Relaxed surfaces of HfIn3Rh4 (P4/mmm)

Miller indices refer to the conventional cell with roughly a = 4.4 Å, c = 6.8 Å. A slab's termination, or an adsorbate's site, needn't be the most stable one. Unless it was free, the lattice is the bulk crystal's, which may come from another functional.

A (001) slab (2 Hf, 6 In and 8 Rh atoms), relaxed in RPBE with the first 10 atoms held:
16
Lattice="4.4649 0 0 0 4.4649 0 0 0 28.9843" pbc="T T F"
Hf 0 0 10.996
In 2.232 2.232 10.996
Rh 2.232 0 12.71
Rh 0 2.232 12.71
In 0 0 14.492
In 2.232 2.232 14.492
Rh 2.232 0 16.274
Rh 0 2.232 16.274
Hf 0 0 17.988
In 2.232 2.232 17.988
In 2.232 2.232 7.761
Rh 2.232 0 9.377
Rh 0 2.232 9.377
Rh 2.232 0 19.601
Rh 0 2.232 19.601
In 0 0 21.25

A (001) slab with O added as an adsorbate (4 Hf, 12 In, 1 O and 16 Rh atoms), relaxed in RPBE with the first 26 atoms held:
33
Lattice="4.4649 4.4649 0 -4.4649 4.4649 0 0 0 28.9843" pbc="T T F"
In 0 0 6.485
In 0 4.465 6.485
Rh 0 2.232 8.133
Rh -2.232 4.465 8.133
Rh 2.232 4.465 8.133
Rh 0 6.697 8.133
Hf 0 0 9.746
In -2.232 2.232 9.746
In 2.232 2.232 9.746
Hf 0 4.465 9.746
Rh 0 2.232 11.46
Rh -2.232 4.465 11.46
Rh 2.232 4.465 11.46
Rh 0 6.697 11.46
In 0 0 13.242
In -2.232 2.232 13.242
In 2.232 2.232 13.242
In 0 4.465 13.242
Rh 0 2.232 15.024
Rh -2.232 4.465 15.024
Rh 2.232 4.465 15.024
Rh 0 6.697 15.024
Hf 0 0 16.738
In -2.232 2.232 16.738
In 2.232 2.232 16.738
Hf 0 4.465 16.738
Rh 0 2.232 18.267
Rh -2.232 4.465 18.345
Rh 2.233 4.465 18.345
Rh 0 6.697 18.395
In -2.18 2.232 20.128
In 2.178 2.232 20.128
O -0.001 2.232 20.361

A (001) slab with O added as an adsorbate (4 Hf, 12 In, 1 O and 16 Rh atoms), relaxed in RPBE with the first 26 atoms held:
33
Lattice="4.4649 4.4649 0 -4.4649 4.4649 0 0 0 28.9843" pbc="T T F"
In -2.232 2.232 6.511
In 2.232 2.232 6.511
Rh 0 2.232 8.127
Rh -2.232 4.465 8.127
Rh 2.232 4.465 8.127
Rh 0 6.697 8.127
Hf 0 0 9.746
In -2.232 2.232 9.746
In 2.232 2.232 9.746
Hf 0 4.465 9.746
Rh 0 2.232 11.46
Rh -2.232 4.465 11.46
Rh 2.232 4.465 11.46
Rh 0 6.697 11.46
In 0 0 13.242
In -2.232 2.232 13.242
In 2.232 2.232 13.242
In 0 4.465 13.242
Rh 0 2.232 15.024
Rh -2.232 4.465 15.024
Rh 2.232 4.465 15.024
Rh 0 6.697 15.024
Hf 0 0 16.738
In -2.232 2.232 16.738
In 2.232 2.232 16.738
Hf 0 4.465 16.738
Rh 0 2.233 18.253
Rh -2.233 4.465 18.327
Rh 2.233 4.465 18.327
Rh 0 6.697 18.36
In 0 0.029 20.126
In 0 4.436 20.126
O 0 2.232 20.334

A (001) slab with OH added as an adsorbate (1 H, 4 Hf, 12 In, 1 O and 16 Rh atoms), relaxed in RPBE with the first 26 atoms held:
34
Lattice="4.4649 4.4649 0 -4.4649 4.4649 0 0 0 28.9843" pbc="T T F"
In 0 0 6.485
In 0 4.465 6.485
Rh 0 2.232 8.133
Rh -2.232 4.465 8.133
Rh 2.232 4.465 8.133
Rh 0 6.697 8.133
Hf 0 0 9.746
In -2.232 2.232 9.746
In 2.232 2.232 9.746
Hf 0 4.465 9.746
Rh 0 2.232 11.46
Rh -2.232 4.465 11.46
Rh 2.232 4.465 11.46
Rh 0 6.697 11.46
In 0 0 13.242
In -2.232 2.232 13.242
In 2.232 2.232 13.242
In 0 4.465 13.242
Rh 0 2.232 15.024
Rh -2.232 4.465 15.024
Rh 2.232 4.465 15.024
Rh 0 6.697 15.024
Hf 0 0 16.738
In -2.232 2.232 16.738
In 2.232 2.232 16.738
Hf 0 4.465 16.738
Rh 0.023 2.233 18.357
Rh 2.232 4.442 18.364
Rh -2.232 4.489 18.353
Rh -0.023 6.698 18.357
In -2.232 2.243 19.959
In -2.232 6.69 20.121
O -2.232 6.463 22.153
H 2.232 2.853 22.614

A (001) slab with OH added as an adsorbate (1 H, 4 Hf, 12 In, 1 O and 16 Rh atoms), relaxed in RPBE with the first 26 atoms held:
34
Lattice="4.4649 4.4649 0 -4.4649 4.4649 0 0 0 28.9843" pbc="T T F"
In 0 0 6.485
In 0 4.465 6.485
Rh 0 2.232 8.133
Rh -2.232 4.465 8.133
Rh 2.232 4.465 8.133
Rh 0 6.697 8.133
Hf 0 0 9.746
In -2.232 2.232 9.746
In 2.232 2.232 9.746
Hf 0 4.465 9.746
Rh 0 2.232 11.46
Rh -2.232 4.465 11.46
Rh 2.232 4.465 11.46
Rh 0 6.697 11.46
In 0 0 13.242
In -2.232 2.232 13.242
In 2.232 2.232 13.242
In 0 4.465 13.242
Rh 0 2.232 15.024
Rh -2.232 4.465 15.024
Rh 2.232 4.465 15.024
Rh 0 6.697 15.024
Hf 0 0 16.738
In -2.232 2.232 16.738
In 2.232 2.232 16.738
Hf 0 4.465 16.738
Rh 0 2.194 18.311
Rh -2.225 4.47 18.363
Rh 2.225 4.47 18.363
Rh 0 6.698 18.353
In -2.172 6.734 20.06
In 2.172 6.734 20.06
H 0 0.965 20.741
O 0 1.94 20.662

A (001) slab with OH added as an adsorbate (1 H, 4 Hf, 12 In, 1 O and 16 Rh atoms), relaxed in RPBE with the first 26 atoms held:
34
Lattice="4.4649 4.4649 0 -4.4649 4.4649 0 0 0 28.9843" pbc="T T F"
In -2.232 2.232 6.511
In 2.232 2.232 6.511
Rh 0 2.232 8.127
Rh -2.232 4.465 8.127
Rh 2.232 4.465 8.127
Rh 0 6.697 8.127
Hf 0 0 9.746
In -2.232 2.232 9.746
In 2.232 2.232 9.746
Hf 0 4.465 9.746
Rh 0 2.232 11.46
Rh -2.232 4.465 11.46
Rh 2.232 4.465 11.46
Rh 0 6.697 11.46
In 0 0 13.242
In -2.232 2.232 13.242
In 2.232 2.232 13.242
In 0 4.465 13.242
Rh 0 2.232 15.024
Rh -2.232 4.465 15.024
Rh 2.232 4.465 15.024
Rh 0 6.697 15.024
Hf 0 0 16.738
In -2.232 2.232 16.738
In 2.232 2.232 16.738
Hf 0 4.465 16.738
Rh -0.001 2.215 18.334
Rh -2.252 4.465 18.331
Rh 2.245 4.466 18.33
Rh -0.002 6.713 18.327
In -0.002 4.474 19.982
In -0.003 8.924 20.123
O -0.03 8.654 22.152
H -0.026 0.558 22.65
